Relaxed structures: C2/c Ta2O5(100) on Fd-3m MgAl2O4(111)

2 cells of Ta2O5(100) on 2 of MgAl2O4(111), with [001] along [1-10]; the film is strained by +3.4% and +2.1% in the plane and −1.5% along its normal. The learned potential PET-MAD placed the film on the substrate, for up to three pairs of terminations. DFT then relaxed up to 6 Å on each side of the interface, with the rest of the substrate held and the rest of the film rigid, and the same atoms of each slab alone.

The strained slab of C2/c Ta2O5(100) alone (60 O and 24 Ta atoms), relaxed in r2SCAN+rVV10:
84
Lattice="-2.8502 4.9368 0 -8.5507 -4.9368 0 0 0 30.72" pbc="T T F"
O -6.023 -3.029 6.726
O -1.748 -0.562 6.725
O -7.423 -0.546 6.725
O -3.148 1.922 6.726
O -8.178 -4.239 7.447
Ta -7.702 -2.342 7.435
O -9.573 -1.754 7.447
O -3.903 -1.77 7.447
Ta -3.427 0.127 7.435
O -5.298 0.714 7.447
Ta -7.174 1.254 7.436
Ta -2.899 3.723 7.436
O -7.21 -2.101 9.238
O -2.934 0.367 9.238
O -7.626 0.95 9.241
O -3.351 3.418 9.241
O -9.551 -2.297 10.602
O -5.276 0.171 10.602
O -10.558 0.412 10.604
O -6.283 2.881 10.604
Ta -7.612 -2.74 10.986
Ta -3.337 -0.272 10.986
Ta -6.868 0.98 10.987
Ta -2.593 3.449 10.987
O -5.767 -2.787 11.746
O -7.748 -0.642 11.748
O -1.492 -0.318 11.746
O -3.473 1.827 11.748
O -8.47 -3.029 12.864
O -10.46 -0.892 12.869
O -4.195 -0.561 12.864
O -6.184 1.576 12.869
Ta -5.087 -2.188 13.626
Ta -8.611 -0.935 13.627
Ta -0.811 0.281 13.626
Ta -4.335 1.533 13.627
O -6.658 -1.34 14.014
O -8.553 0.855 14.013
O -2.382 1.129 14.014
O -4.277 3.324 14.013
O -8.564 -4.668 15.364
O -4.288 -2.199 15.364
O -8.983 -1.649 15.361
O -4.707 0.819 15.361
O -6.612 -2.513 16.709
O -2.337 -0.044 16.709
O -7.561 0.232 16.713
O -3.286 2.701 16.713
Ta -8.18 -1.661 17.095
Ta -3.904 0.807 17.095
Ta -7.508 2.025 17.098
Ta -3.233 4.493 17.098
O -9.074 -3.285 17.859
O -4.799 -0.817 17.859
O -9.935 -0.489 17.856
O -5.66 1.98 17.856
O -7.502 -1.078 18.977
O -3.227 1.39 18.977
O -8.363 1.722 18.971
O -4.088 4.191 18.971
Ta -5.659 -1.098 19.731
Ta -9.26 0.113 19.731
Ta -1.383 1.37 19.731
Ta -4.984 2.581 19.731
O -7.995 -4.018 20.127
O -9.846 -1.789 20.124
O -3.72 -1.549 20.127
O -5.571 0.679 20.124
O -6.05 -1.753 21.479
O -8.499 0.124 21.478
O -1.775 0.715 21.479
O -4.224 2.592 21.478
O -7.98 -4.58 23.307
O -9.373 -2.089 23.312
O -3.705 -2.112 23.307
Ta -5.569 -1.514 23.283
Ta -8.95 -0.175 23.284
O -5.098 0.38 23.312
Ta -1.294 0.954 23.283
Ta -4.675 2.293 23.284
O -5.862 -3.309 23.996
O -7.255 -0.823 23.996
O -1.587 -0.841 23.996
O -2.979 1.645 23.996
